Relaxed structures from a DFT study of interstitial H near the interface of pseudomorphic Al0.25Ga0.75N on GaN(0001)

They can include metastable forms and reference structures, such as a clean host or a free molecule. Learned potentials proposed many of the starting structures, and made any amorphous part.

A periodic cell (Al20Ga140HN160, charge -1), relaxed in r2SCAN:
321
Lattice="12.7344 0 0 0 11.0283 0 0 0 25.7721" pbc="T T T"
N 0.001 1.84 0.715
N 3.185 1.84 0.673
N 6.364 1.842 0.719
N 9.549 1.838 0.67
N 1.591 4.596 0.716
N 4.776 4.595 0.713
N 7.955 4.596 0.716
N 11.144 4.596 0.715
N 0.002 7.355 0.673
N 3.184 7.355 0.713
N 6.366 7.353 0.668
N 9.547 7.356 0.718
N 1.594 10.107 0.718
N 4.773 10.109 0.714
N 7.959 10.107 0.719
N 11.14 10.107 0.716
Ga 1.596 0.923 1.333
Ga 4.77 0.922 1.337
Ga 7.963 0.923 1.333
Ga 11.137 0.923 1.331
Ga 3.183 3.672 1.335
Ga 6.366 3.678 1.347
Ga 9.55 3.672 1.331
Ga 12.733 3.677 1.343
Ga 1.587 6.437 1.335
Ga 4.779 6.437 1.333
Ga 7.952 6.437 1.335
Ga 11.147 6.438 1.332
Ga -0.001 9.186 1.337
Ga 3.184 9.19 1.347
Ga 6.365 9.184 1.335
Ga 9.55 9.191 1.348
N 1.593 0.921 3.293
N 4.772 0.92 3.295
N 7.959 0.921 3.293
N 11.14 0.921 3.292
N -0.001 3.677 3.299
N 3.183 3.675 3.294
N 6.366 3.678 3.302
N 9.549 3.675 3.292
N 1.59 6.436 3.294
N 4.776 6.435 3.292
N 7.955 6.436 3.294
N 11.143 6.436 3.292
N -0.001 9.19 3.295
N 3.183 9.191 3.301
N 6.366 9.189 3.294
N 9.55 9.192 3.302
Ga -0.001 1.838 3.925
Ga 3.183 1.839 3.931
Ga 6.367 1.838 3.927
Ga 9.55 1.839 3.929
Ga 1.591 4.596 3.927
Ga 4.774 4.597 3.928
Ga 7.959 4.597 3.927
Ga 11.141 4.597 3.925
Ga -0.001 7.353 3.93
Ga 3.183 7.352 3.928
Ga 6.366 7.353 3.931
Ga 9.55 7.352 3.927
Ga 1.591 10.111 3.927
Ga 4.775 10.11 3.928
Ga 7.957 10.111 3.927
Ga 11.143 10.112 3.927
N -0.001 1.839 5.882
N 3.183 1.839 5.885
N 6.366 1.839 5.883
N 9.55 1.839 5.884
N 1.592 4.597 5.883
N 4.774 4.597 5.884
N 7.958 4.597 5.883
N 11.142 4.596 5.882
N 0 7.353 5.885
N 3.183 7.353 5.884
N 6.366 7.354 5.886
N 9.55 7.353 5.883
N 1.591 10.111 5.883
N 4.775 10.111 5.884
N 7.957 10.111 5.883
N 11.142 10.111 5.883
Ga 1.591 0.92 6.52
Ga 4.775 0.92 6.52
Ga 7.958 0.92 6.519
Ga 11.142 0.92 6.519
Ga -0.001 3.677 6.519
Ga 3.183 3.678 6.52
Ga 6.366 3.677 6.52
Ga 9.55 3.678 6.519
Ga 1.592 6.434 6.52
Ga 4.774 6.435 6.521
Ga 7.958 6.434 6.52
Ga 11.141 6.434 6.518
Ga -0.001 9.192 6.519
Ga 3.183 9.192 6.521
Ga 6.366 9.192 6.521
Ga 9.55 9.192 6.519
N 1.591 0.92 8.472
N 4.775 0.92 8.473
N 7.957 0.92 8.472
N 11.142 0.92 8.472
N 0 3.678 8.474
N 3.183 3.677 8.473
N 6.366 3.677 8.475
N 9.549 3.678 8.472
N 1.592 6.435 8.473
N 4.774 6.435 8.474
N 7.957 6.435 8.473
N 11.142 6.435 8.471
N 0 9.192 8.472
N 3.184 9.192 8.476
N 6.366 9.192 8.474
N 9.55 9.192 8.474
Ga 0 1.838 9.111
Ga 3.184 1.839 9.111
Ga 6.366 1.838 9.113
Ga 9.55 1.839 9.109
Ga 1.593 4.597 9.112
Ga 4.774 4.598 9.113
Ga 7.959 4.597 9.112
Ga 11.141 4.597 9.111
Ga 0 7.354 9.109
Ga 3.183 7.353 9.114
Ga 6.366 7.354 9.112
Ga 9.55 7.352 9.111
Ga 1.591 10.111 9.113
Ga 4.776 10.112 9.116
Ga 7.957 10.111 9.113
Ga 11.143 10.111 9.112
N 0.001 1.836 11.062
N 3.185 1.839 11.059
N 6.366 1.836 11.064
N 9.55 1.839 11.057
N 1.595 4.599 11.064
N 4.772 4.599 11.065
N 7.959 4.599 11.064
N 11.14 4.598 11.061
N 0 7.353 11.056
N 3.184 7.353 11.066
N 6.366 7.356 11.061
N 9.55 7.351 11.062
N 1.59 10.112 11.065
N 4.777 10.113 11.069
N 7.955 10.112 11.064
N 11.145 10.109 11.064
Ga 1.594 0.921 11.709
Ga 4.774 0.922 11.714
Ga 7.959 0.921 11.708
Ga 11.141 0.92 11.705
Ga 0 3.678 11.693
Ga 3.184 3.675 11.708
Ga 6.365 3.676 11.696
Ga 9.55 3.676 11.704
Ga 1.59 6.437 11.707
Ga 4.777 6.437 11.711
Ga 7.957 6.438 11.707
Ga 11.143 6.437 11.706
Ga 0.002 9.188 11.708
Ga 3.183 9.193 11.702
Ga 6.367 9.192 11.713
Ga 9.548 9.19 11.697
N 0.002 3.678 13.632
N 6.362 3.674 13.636
N 3.184 9.195 13.645
N 9.545 9.188 13.637
N 1.625 0.937 13.661
N 4.745 0.94 13.67
N 7.988 0.938 13.66
N 11.111 0.934 13.656
N 3.186 3.639 13.66
N 9.547 3.643 13.656
N 1.562 6.456 13.66
N 4.806 6.455 13.666
N 7.926 6.458 13.659
N 11.173 6.455 13.658
N 0.004 9.152 13.66
N 6.367 9.16 13.668
Ga 0.001 1.839 14.28
Al 3.182 1.839 14.28
Ga 6.371 1.839 14.296
Al 9.55 1.839 14.265
Ga 1.596 4.599 14.276
Ga 4.775 4.597 14.288
Ga 7.951 4.6 14.275
Ga 11.142 4.597 14.279
Ga 3.183 7.357 14.291
Al 6.367 7.358 14.276
Ga 9.552 7.351 14.291
Al 12.733 7.351 14.276
Ga 1.59 10.113 14.294
Ga 4.775 10.113 14.294
Ga 7.961 10.114 14.296
Ga 11.142 10.101 14.277
N 9.554 1.84 16.146
N 3.181 1.839 16.171
N -0.001 1.874 16.221
N 6.374 1.875 16.247
N 1.574 4.586 16.216
N 4.804 4.583 16.238
N 7.908 4.589 16.214
N 11.173 4.575 16.22
N 12.732 7.343 16.166
N 3.184 7.396 16.242
N 6.365 7.363 16.166
N 9.552 7.379 16.241
N 1.619 10.097 16.245
N 4.744 10.098 16.245
N 7.995 10.099 16.247
N 11.111 10.068 16.215
Ga 11.137 0.903 16.821
Al 0.011 3.683 16.819
Al 6.364 3.68 16.844
Ga 9.535 3.679 16.82
Ga 1.586 6.437 16.85
Ga 7.949 6.438 16.849
Al 9.552 9.182 16.846
Ga 1.584 0.932 16.874
Ga 4.771 0.93 16.858
Ga 7.988 0.936 16.88
Ga 3.182 3.672 16.85
Ga 4.781 6.443 16.851
Ga 11.149 6.418 16.872
Al 3.181 9.199 16.85
Ga 6.371 9.194 16.856
Ga 12.732 9.175 16.851
N 11.115 0.839 18.733
N 0.065 3.713 18.674
N 6.348 3.681 18.732
N 9.469 3.69 18.732
N 3.183 9.203 18.739
N 9.543 9.165 18.735
N 4.747 0.949 18.811
N 1.6 0.955 18.822
N 8.042 0.968 18.83
N 3.193 3.641 18.804
N 11.176 6.415 18.821
N 1.571 6.46 18.805
N 4.808 6.463 18.806
N 7.91 6.467 18.802
N 0.009 9.126 18.804
N 6.371 9.171 18.81
Al 3.17 1.84 19.41
Ga 6.396 1.848 19.41
Ga 12.628 1.898 19.44
Ga 11.141 4.47 19.441
Ga 1.596 4.597 19.399
Ga 4.778 4.596 19.41
Ga 7.93 4.606 19.395
Ga 9.558 7.334 19.41
Al 12.728 7.328 19.411
Ga 3.182 7.372 19.41
Al 6.366 7.369 19.409
Ga 1.584 10.123 19.409
Ga 4.77 10.118 19.412
Ga 7.985 10.131 19.41
Ga 11.138 10.074 19.395
Al 9.689 1.917 19.453
H 11.123 2.745 20.052
N 3.189 1.839 21.303
N 0.003 7.359 21.304
N 6.364 7.352 21.3
N 9.509 1.816 21.361
N 0.038 1.855 21.424
N 6.36 1.878 21.374
N 1.556 4.576 21.368
N 4.806 4.577 21.372
N 7.925 4.577 21.365
N 11.174 4.621 21.425
N 3.184 7.389 21.372
N 9.545 7.398 21.373
N 1.63 10.085 21.372
N 4.741 10.091 21.373
N 7.984 10.086 21.374
N 11.109 10.091 21.366
Ga 1.613 0.914 21.983
Ga 4.769 0.927 21.969
Ga 7.947 0.914 21.986
Ga 11.136 0.932 21.975
Ga 3.179 3.668 21.969
Al 6.369 3.676 21.97
Ga 9.558 3.666 21.975
Al 12.726 3.673 21.979
Ga 1.581 6.435 21.969
Ga 4.781 6.436 21.969
Ga 7.954 6.435 21.967
Ga 11.146 6.457 21.983
Ga 0 9.189 21.967
Al 3.183 9.188 21.971
Ga 6.366 9.181 21.969
Al 9.548 9.196 21.969
N 1.637 0.934 23.949
N 4.74 0.939 23.934
N 11.107 0.937 23.943
N 3.183 3.636 23.933
N 9.547 3.639 23.943
N 0.001 3.678 23.88
N 6.366 3.677 23.869
N 1.556 6.454 23.933
N 4.809 6.453 23.931
N 7.922 6.455 23.932
N 11.176 6.468 23.949
N 6.364 9.148 23.933
N 0.001 9.153 23.933
N 3.184 9.188 23.869
N 9.548 9.194 23.869
N 7.982 0.934 23.951
Ga 0.003 1.84 24.525
Al 3.186 1.838 24.544
Ga 6.363 1.843 24.534
Al 9.546 1.837 24.536
Ga 1.587 4.594 24.53
Ga 4.778 4.593 24.527
Ga 7.954 4.595 24.529
Ga 11.145 4.599 24.525
Al 0.001 7.357 24.542
Ga 3.183 7.356 24.528
Al 6.366 7.352 24.537
Ga 9.548 7.362 24.532
Ga 1.597 10.106 24.533
Ga 4.771 10.108 24.528
Ga 7.959 10.106 24.534
Ga 11.138 10.108 24.529

A periodic cell (Al20Ga140HN160, charge -1), relaxed in r2SCAN:
321
Lattice="12.7344 0 0 0 11.0283 0 0 0 25.7721" pbc="T T T"
N 0.001 1.844 0.712
N 3.185 1.842 0.669
N 6.368 1.845 0.716
N 9.551 1.842 0.669
N 1.591 4.598 0.716
N 4.778 4.599 0.715
N 7.957 4.599 0.715
N 11.145 4.598 0.716
N 0.001 7.356 0.668
N 3.185 7.358 0.715
N 6.368 7.356 0.668
N 9.551 7.358 0.715
N 1.594 10.112 0.712
N 4.775 10.112 0.715
N 7.961 10.112 0.715
N 11.141 10.112 0.712
Ga 1.597 0.926 1.334
Ga 4.771 0.926 1.336
Ga 7.965 0.926 1.336
Ga 11.138 0.926 1.334
Ga 0 3.679 1.347
Ga 3.185 3.674 1.336
Ga 6.368 3.681 1.349
Ga 9.551 3.674 1.336
Ga 1.587 6.44 1.335
Ga 4.781 6.44 1.336
Ga 7.954 6.44 1.337
Ga 11.148 6.44 1.335
Ga 0 9.189 1.333
Ga 3.184 9.194 1.347
Ga 6.368 9.188 1.337
Ga 9.552 9.194 1.347
N 1.594 0.924 3.291
N 4.774 0.924 3.292
N 7.961 0.924 3.292
N 11.141 0.924 3.291
N 0 3.68 3.3
N 3.185 3.678 3.292
N 6.368 3.681 3.301
N 9.551 3.678 3.292
N 1.591 6.439 3.292
N 4.778 6.438 3.293
N 7.957 6.438 3.293
N 11.145 6.439 3.292
N 0 9.193 3.29
N 3.184 9.194 3.299
N 6.368 9.192 3.293
N 9.551 9.194 3.299
Ga 0.001 1.841 3.928
Ga 3.184 1.842 3.932
Ga 6.368 1.842 3.93
Ga 9.551 1.842 3.932
Ga 1.593 4.6 3.929
Ga 4.775 4.6 3.93
Ga 7.96 4.6 3.93
Ga 11.142 4.6 3.929
Ga 0.001 7.357 3.931
Ga 3.184 7.356 3.929
Ga 6.368 7.356 3.934
Ga 9.551 7.356 3.929
Ga 1.591 10.114 3.928
Ga 4.777 10.114 3.929
Ga 7.959 10.114 3.929
Ga 11.144 10.114 3.928
N 0.001 1.842 5.883
N 3.185 1.843 5.885
N 6.368 1.843 5.883
N 9.551 1.843 5.885
N 1.593 4.599 5.882
N 4.776 4.599 5.884
N 7.959 4.599 5.884
N 11.142 4.599 5.882
N 0.001 7.356 5.883
N 3.185 7.356 5.883
N 6.368 7.356 5.886
N 9.55 7.356 5.883
N 1.593 10.114 5.882
N 4.777 10.114 5.883
N 7.959 10.114 5.883
N 11.143 10.114 5.882
Ga 1.592 0.923 6.521
Ga 4.777 0.924 6.523
Ga 7.959 0.924 6.523
Ga 11.143 0.923 6.521
Ga 0.001 3.681 6.522
Ga 3.184 3.681 6.523
Ga 6.368 3.68 6.526
Ga 9.551 3.681 6.523
Ga 1.593 6.437 6.521
Ga 4.776 6.436 6.524
Ga 7.959 6.436 6.524
Ga 11.143 6.437 6.521
Ga 0 9.195 6.521
Ga 3.185 9.194 6.522
Ga 6.368 9.194 6.523
Ga 9.551 9.194 6.522
N 1.593 0.924 8.471
N 4.777 0.924 8.473
N 7.958 0.924 8.473
N 11.142 0.924 8.471
N 0 3.683 8.475
N 3.185 3.681 8.473
N 6.368 3.679 8.48
N 9.55 3.681 8.473
N 1.593 6.438 8.47
N 4.777 6.435 8.475
N 7.959 6.435 8.475
N 11.143 6.438 8.47
N 0 9.194 8.47
N 3.186 9.194 8.475
N 6.368 9.193 8.473
N 9.549 9.194 8.475
Ga 0.001 1.842 9.113
Ga 3.185 1.843 9.114
Ga 6.368 1.84 9.122
Ga 9.55 1.843 9.114
Ga 1.595 4.602 9.116
Ga 4.775 4.598 9.121
Ga 7.961 4.598 9.121
Ga 11.14 4.602 9.116
Ga 0.001 7.356 9.111
Ga 3.184 7.353 9.115
Ga 6.368 7.356 9.116
Ga 9.551 7.353 9.115
Ga 1.592 10.114 9.112
Ga 4.779 10.115 9.115
Ga 7.957 10.115 9.115
Ga 11.144 10.114 9.112
N 0.001 1.843 11.06
N 3.187 1.843 11.06
N 6.368 1.838 11.073
N 9.549 1.843 11.06
N 1.599 4.605 11.065
N 4.774 4.597 11.073
N 7.962 4.597 11.073
N 11.136 4.605 11.065
N 3.185 7.349 11.063
N 9.55 7.349 11.063
N 0.001 7.354 11.057
N 6.368 7.354 11.065
N 1.593 10.114 11.059
N 4.782 10.117 11.064
N 7.953 10.117 11.064
N 11.143 10.114 11.059
Ga 1.594 0.925 11.706
Ga 4.772 0.924 11.72
Ga 7.964 0.924 11.72
Ga 11.141 0.925 11.706
Ga 0.001 3.689 11.691
Ga 3.182 3.676 11.72
Ga 6.368 3.677 11.708
Ga 9.553 3.676 11.72
Ga 1.589 6.441 11.718
Ga 4.777 6.435 11.716
Ga 7.958 6.435 11.716
Ga 11.146 6.441 11.718
Ga 0.001 9.192 11.705
Ga 3.19 9.191 11.689
Ga 6.368 9.192 11.714
Ga 9.546 9.191 11.689
N 1.622 0.942 13.65
N 11.113 0.941 13.65
N 0 3.703 13.622
N 0 9.162 13.648
N 3.2 9.185 13.62
N 9.534 9.185 13.62
N 4.74 0.94 13.676
N 7.995 0.941 13.676
N 3.179 3.64 13.676
N 9.556 3.64 13.676
N 6.367 3.674 13.651
N 4.808 6.447 13.671
N 7.927 6.447 13.671
N 1.559 6.465 13.672
N 11.176 6.465 13.672
N 6.367 9.153 13.668
Al 3.169 1.834 14.299
Ga 6.368 1.836 14.3
Al 9.567 1.834 14.299
Ga 0.001 1.861 14.267
Ga 1.588 4.607 14.295
Ga 4.774 4.591 14.297
Ga 7.962 4.59 14.297
Ga 11.147 4.608 14.295
Al 0.001 7.377 14.298
Ga 3.187 7.358 14.291
Al 6.368 7.351 14.28
Ga 9.549 7.358 14.291
Ga 1.606 10.106 14.266
Ga 4.775 10.109 14.291
Ga 7.96 10.109 14.291
Ga 11.129 10.106 14.266
N 3.152 1.824 16.188
N 9.583 1.824 16.188
N 0.001 1.973 16.177
N 1.567 4.61 16.248
N 11.168 4.61 16.248
N 6.368 7.346 16.172
N 0.001 7.401 16.187
N 3.201 7.38 16.245
N 9.534 7.38 16.245
N 1.702 10.052 16.175
N 4.761 10.091 16.245
N 7.975 10.091 16.245
N 11.033 10.052 16.175
N 6.368 1.868 16.253
N 4.806 4.566 16.25
N 7.93 4.566 16.25
Ga 4.748 0.925 16.85
Ga 7.987 0.926 16.85
Al 0.001 3.711 16.834
Ga 3.168 3.654 16.85
Al 6.368 3.668 16.849
Ga 9.567 3.654 16.85
Al 3.204 9.184 16.834
Al 9.531 9.184 16.834
Ga 1.49 0.866 16.884
Ga 11.246 0.866 16.884
Ga 4.783 6.426 16.851
Ga 7.953 6.426 16.851
Ga 1.577 6.471 16.851
Ga 11.159 6.471 16.851
Ga 6.367 9.183 16.852
Ga 0 9.317 16.884
H 0.001 0.006 17.488
N 0 3.678 18.736
N 6.367 3.68 18.744
N 3.183 9.194 18.735
N 9.552 9.194 18.735
N 4.749 0.941 18.813
N 7.987 0.942 18.813
N 3.191 3.646 18.814
N 9.544 3.646 18.814
N 1.563 6.449 18.815
N 11.173 6.449 18.815
N 4.811 6.457 18.811
N 7.925 6.457 18.811
N 6.367 9.155 18.812
N 1.662 0.963 18.865
N 11.073 0.963 18.865
N 0 9.113 18.866
Ga 0.001 1.837 19.412
Ga 6.368 1.845 19.41
Al 3.201 1.851 19.425
Al 9.534 1.851 19.425
Ga 1.588 4.589 19.407
Ga 4.782 4.599 19.41
Ga 7.953 4.599 19.41
Ga 11.147 4.589 19.407
Al 0.001 7.335 19.426
Ga 3.181 7.365 19.408
Al 6.368 7.357 19.41
Ga 9.555 7.365 19.408
Ga 1.588 10.115 19.413
Ga 4.766 10.11 19.408
Ga 7.969 10.11 19.408
Ga 11.148 10.115 19.413
N 3.197 1.848 21.319
N 9.539 1.848 21.319
N 0.001 7.341 21.32
N 6.368 7.357 21.303
N 0.001 1.881 21.382
N 6.368 1.881 21.375
N 1.561 4.576 21.374
N 4.811 4.583 21.375
N 7.925 4.583 21.375
N 11.174 4.577 21.374
N 3.185 7.394 21.374
N 9.551 7.394 21.374
N 1.628 10.092 21.383
N 4.743 10.094 21.374
N 7.992 10.094 21.374
N 11.108 10.092 21.383
Ga 1.602 0.928 21.966
Ga 4.773 0.926 21.977
Ga 7.962 0.926 21.977
Ga 11.134 0.928 21.966
Al 0 3.678 21.974
Ga 3.187 3.675 21.976
Al 6.368 3.68 21.974
Ga 9.549 3.675 21.976
Ga 1.589 6.435 21.975
Ga 4.783 6.442 21.971
Ga 7.953 6.442 21.971
Ga 11.147 6.436 21.975
Ga 0 9.182 21.966
Al 3.184 9.194 21.974
Ga 6.368 9.188 21.97
Al 9.552 9.194 21.974
N 1.629 0.944 23.933
N 4.743 0.942 23.937
N 7.992 0.942 23.937
N 11.107 0.944 23.933
N 3.185 3.642 23.937
N 9.55 3.642 23.937
N 0 3.682 23.872
N 6.367 3.68 23.87
N 1.56 6.456 23.936
N 4.812 6.458 23.933
N 7.924 6.457 23.933
N 11.176 6.456 23.936
N 0 9.152 23.933
N 3.186 9.193 23.871
N 6.368 9.153 23.932
N 9.549 9.193 23.871
Ga 0.001 1.845 24.526
Al 3.184 1.842 24.539
Ga 6.368 1.846 24.533
Al 9.551 1.842 24.539
Ga 1.589 4.597 24.533
Ga 4.78 4.598 24.531
Ga 7.955 4.598 24.532
Ga 11.147 4.597 24.533
Al 0.001 7.356 24.538
Ga 3.185 7.36 24.531
Al 6.368 7.356 24.54
Ga 9.55 7.36 24.531
Ga 1.595 10.111 24.526
Ga 4.773 10.11 24.532
Ga 7.963 10.11 24.532
Ga 11.14 10.111 24.526

A periodic cell (Al20Ga140HN160, net moment 1 μB), relaxed in r2SCAN:
321
Lattice="12.7344 0 0 0 11.0283 0 0 0 25.7721" pbc="T T T"
N 3.18 1.838 0.666
N 6.363 1.84 0.712
N 9.546 1.838 0.667
N 12.73 1.84 0.712
N 1.586 4.594 0.712
N 4.773 4.594 0.712
N 7.953 4.594 0.712
N 11.14 4.594 0.712
N 3.18 7.354 0.713
N 6.363 7.352 0.666
N 9.547 7.354 0.712
N 12.73 7.352 0.667
N 1.589 10.108 0.712
N 4.77 10.108 0.712
N 7.957 10.108 0.711
N 11.137 10.108 0.712
Ga 1.593 0.922 1.336
Ga 4.766 0.922 1.337
Ga 7.96 0.922 1.337
Ga 11.133 0.922 1.337
Ga 3.18 3.67 1.337
Ga 6.363 3.676 1.349
Ga 9.547 3.67 1.337
Ga 12.73 3.676 1.348
Ga 1.583 6.436 1.337
Ga 4.777 6.436 1.337
Ga 7.95 6.436 1.337
Ga 11.143 6.436 1.337
Ga 3.179 9.19 1.349
Ga 6.363 9.184 1.337
Ga 9.546 9.19 1.349
Ga 12.73 9.184 1.337
N 1.589 0.92 3.292
N 4.769 0.92 3.292
N 7.957 0.92 3.292
N 11.136 0.92 3.292
N 3.179 3.674 3.292
N 6.363 3.676 3.3
N 9.546 3.674 3.292
N 12.73 3.676 3.299
N 1.586 6.434 3.292
N 4.773 6.434 3.292
N 7.953 6.434 3.292
N 11.14 6.434 3.292
N 3.179 9.19 3.3
N 6.363 9.188 3.292
N 9.546 9.19 3.3
N 12.73 9.188 3.292
Ga 3.18 1.838 3.933
Ga 6.363 1.837 3.929
Ga 9.547 1.838 3.933
Ga 12.73 1.837 3.929
Ga 1.589 4.596 3.929
Ga 4.771 4.596 3.929
Ga 7.956 4.596 3.929
Ga 11.138 4.596 3.929
Ga 3.18 7.351 3.929
Ga 6.363 7.352 3.933
Ga 9.547 7.351 3.93
Ga 12.73 7.352 3.933
Ga 1.587 10.11 3.929
Ga 4.772 10.11 3.929
Ga 7.954 10.11 3.93
Ga 11.139 10.11 3.929
N 3.18 1.838 5.886
N 6.363 1.838 5.884
N 9.547 1.838 5.886
N 12.73 1.838 5.884
N 1.588 4.595 5.884
N 4.771 4.595 5.884
N 7.955 4.596 5.884
N 11.138 4.595 5.884
N 3.18 7.352 5.884
N 6.364 7.352 5.886
N 9.547 7.352 5.885
N 12.73 7.352 5.886
N 1.588 10.109 5.884
N 4.772 10.109 5.884
N 7.955 10.109 5.884
N 11.139 10.109 5.884
Ga 1.587 0.919 6.521
Ga 4.772 0.919 6.521
Ga 7.954 0.919 6.521
Ga 11.139 0.919 6.521
Ga 3.18 3.677 6.521
Ga 6.363 3.676 6.521
Ga 9.546 3.677 6.521
Ga 12.73 3.676 6.521
Ga 1.588 6.433 6.521
Ga 4.771 6.433 6.521
Ga 7.955 6.433 6.522
Ga 11.138 6.433 6.521
Ga 3.18 9.19 6.521
Ga 6.363 9.191 6.521
Ga 9.546 9.19 6.521
Ga 12.73 9.191 6.521
N 1.587 0.919 8.475
N 4.772 0.919 8.475
N 7.955 0.918 8.475
N 11.138 0.919 8.475
N 3.18 3.677 8.475
N 6.364 3.676 8.477
N 9.546 3.676 8.475
N 12.73 3.676 8.477
N 1.588 6.434 8.475
N 4.771 6.433 8.475
N 7.955 6.433 8.476
N 11.138 6.433 8.475
N 3.18 9.19 8.476
N 6.363 9.19 8.476
N 9.546 9.19 8.478
N 12.73 9.191 8.474
Ga 3.18 1.838 9.109
Ga 6.364 1.837 9.112
Ga 9.546 1.838 9.11
Ga 12.73 1.837 9.111
Ga 1.589 4.596 9.112
Ga 4.771 4.596 9.112
Ga 7.956 4.596 9.114
Ga 11.137 4.596 9.112
Ga 3.18 7.351 9.112
Ga 6.364 7.352 9.111
Ga 9.547 7.351 9.114
Ga 12.73 7.353 9.11
Ga 1.587 10.109 9.112
Ga 4.773 10.109 9.112
Ga 7.954 10.11 9.113
Ga 11.139 10.109 9.112
N 3.18 1.838 11.061
N 6.364 1.836 11.067
N 9.546 1.839 11.062
N 12.73 1.835 11.066
N 1.591 4.598 11.067
N 4.77 4.597 11.068
N 7.958 4.596 11.069
N 11.136 4.597 11.067
N 9.547 7.349 11.069
N 3.181 7.351 11.067
N 6.364 7.352 11.064
N 12.729 7.353 11.062
N 1.586 10.11 11.067
N 4.774 10.109 11.067
N 7.953 10.11 11.069
N 11.14 10.109 11.067
Ga 1.589 0.919 11.703
Ga 4.772 0.919 11.704
Ga 7.956 0.92 11.707
Ga 11.134 0.918 11.703
Ga 3.18 3.675 11.703
Ga 6.363 3.676 11.697
Ga 9.547 3.674 11.709
Ga 12.73 3.677 11.692
Ga 1.586 6.437 11.703
Ga 4.773 6.434 11.708
Ga 7.954 6.434 11.709
Ga 11.14 6.434 11.709
Ga 3.18 9.191 11.696
Ga 6.363 9.188 11.708
Ga 9.546 9.189 11.697
Ga 12.73 9.189 11.707
N 6.363 3.676 13.645
N 12.73 3.676 13.638
N 3.179 9.192 13.644
N 9.546 9.188 13.644
N 1.619 0.937 13.661
N 4.745 0.935 13.661
N 7.985 0.936 13.667
N 11.102 0.934 13.66
N 3.18 3.641 13.662
N 9.548 3.64 13.669
N 7.924 6.45 13.668
N 1.557 6.458 13.66
N 4.802 6.451 13.668
N 11.17 6.45 13.669
N 6.363 9.153 13.668
N 12.73 9.156 13.667
Al 3.184 1.836 14.26
Ga 6.363 1.838 14.284
Al 9.546 1.837 14.271
Ga 12.726 1.835 14.268
Ga 1.588 4.601 14.269
Ga 4.771 4.595 14.285
Ga 7.955 4.594 14.285
Ga 11.142 4.593 14.287
Ga 3.18 7.354 14.284
Al 6.364 7.351 14.272
Ga 9.547 7.351 14.285
Al 12.73 7.354 14.271
Ga 1.588 10.111 14.284
Ga 4.772 10.109 14.284
Ga 7.955 10.108 14.284
Ga 11.137 10.108 14.283
N 3.199 1.827 16.146
N 9.542 1.838 16.165
N 6.366 1.874 16.241
N 12.705 1.859 16.216
N 1.558 4.608 16.216
N 4.801 4.577 16.242
N 7.926 4.576 16.242
N 11.178 4.573 16.245
N 3.183 7.394 16.24
N 6.364 7.35 16.166
N 9.547 7.384 16.242
N 12.728 7.358 16.166
N 1.619 10.095 16.242
N 4.743 10.09 16.241
N 7.986 10.09 16.241
N 11.103 10.087 16.24
Ga 1.593 0.932 16.841
Ga 4.771 0.92 16.844
Ga 7.96 0.922 16.846
Ga 11.122 0.917 16.843
Al 0.014 3.666 16.842
Ga 3.172 3.666 16.841
Al 6.363 3.676 16.842
Ga 9.551 3.668 16.845
Ga 1.582 6.449 16.843
Ga 4.777 6.437 16.846
Ga 7.949 6.435 16.846
Ga 11.147 6.433 16.845
Al 3.181 9.194 16.842
Ga 6.364 9.181 16.846
Al 9.545 9.187 16.841
Ga 12.729 9.187 16.846
H 1.556 2.776 17.673
N 6.366 3.676 18.734
N 3.181 9.187 18.735
N 9.545 9.191 18.734
N 1.619 0.918 18.822
N 4.738 0.938 18.803
N 7.987 0.939 18.803
N 11.103 0.937 18.802
N 3.196 3.649 18.822
N 9.544 3.638 18.804
N 12.715 3.685 18.754
N 1.555 6.454 18.803
N 4.808 6.456 18.803
N 7.922 6.453 18.804
N 11.168 6.455 18.804
N 12.727 9.149 18.804
N 6.363 9.154 18.803
Al 3.183 1.836 19.415
Ga 6.363 1.845 19.409
Al 9.545 1.838 19.408
Ga 12.724 1.839 19.42
Ga 1.583 4.599 19.42
Ga 4.791 4.6 19.416
Ga 7.949 4.592 19.409
Ga 11.128 4.6 19.417
Ga 3.182 7.357 19.409
Al 6.365 7.355 19.408
Ga 9.545 7.361 19.409
Al 12.728 7.351 19.408
Ga 1.593 10.09 19.416
Ga 4.766 10.106 19.409
Ga 7.96 10.107 19.409
Ga 11.132 10.105 19.409
N 3.18 1.838 21.302
N 9.547 1.838 21.297
N 6.364 7.353 21.297
N 12.73 7.351 21.298
N 6.363 1.877 21.367
N 12.729 1.875 21.373
N 1.555 4.577 21.373
N 4.808 4.579 21.373
N 7.922 4.576 21.367
N 11.168 4.578 21.373
N 3.18 7.39 21.368
N 9.546 7.391 21.367
N 1.62 10.086 21.373
N 4.738 10.09 21.367
N 7.988 10.091 21.367
N 11.105 10.09 21.367
Ga 1.594 0.92 21.973
Ga 4.766 0.922 21.973
Ga 7.961 0.923 21.971
Ga 11.13 0.922 21.974
Ga 3.182 3.67 21.973
Al 6.365 3.676 21.975
Ga 9.544 3.668 21.975
Al 12.728 3.677 21.974
Ga 1.581 6.439 21.975
Ga 4.779 6.439 21.974
Ga 7.948 6.437 21.972
Ga 11.144 6.439 21.975
Al 3.181 9.189 21.975
Ga 6.363 9.183 21.972
Al 9.546 9.191 21.973
Ga 12.728 9.181 21.974
N 1.623 0.939 23.929
N 4.737 0.939 23.929
N 7.99 0.939 23.928
N 11.103 0.939 23.93
N 3.18 3.636 23.929
N 9.546 3.636 23.93
N 6.364 3.676 23.867
N 12.73 3.676 23.866
N 1.553 6.454 23.93
N 4.806 6.454 23.93
N 7.92 6.453 23.928
N 11.173 6.454 23.93
N 12.729 9.15 23.93
N 3.18 9.19 23.867
N 6.363 9.15 23.928
N 9.546 9.19 23.865
Al 3.18 1.838 24.54
Ga 6.364 1.842 24.532
Al 9.546 1.838 24.541
Ga 12.73 1.842 24.532
Ga 1.584 4.593 24.532
Ga 4.776 4.593 24.532
Ga 7.951 4.593 24.533
Ga 11.142 4.593 24.532
Ga 3.18 7.357 24.533
Al 6.364 7.353 24.541
Ga 9.546 7.357 24.532
Al 12.73 7.352 24.542
Ga 1.591 10.107 24.532
Ga 4.768 10.107 24.532
Ga 7.959 10.107 24.531
Ga 11.134 10.107 24.532
